Relaxed crystal structures

Ti4GeN2 (Cmcm), relaxed in PBEsol:
{"group": "Cmcm", "cell": {"a": 3.156, "b": 10.109, "c": 10.573}, "sites": [["Ti", "4a", 0, 0, 0], ["Ti", "4c", 0, 0.4166, 0.25], ["Ti", "8f", 0, 0.2588, 0.6036], ["Ge", "4c", 0, 0.1104, 0.25], ["N", "8f", 0, 0.3664, 0.0612]]}
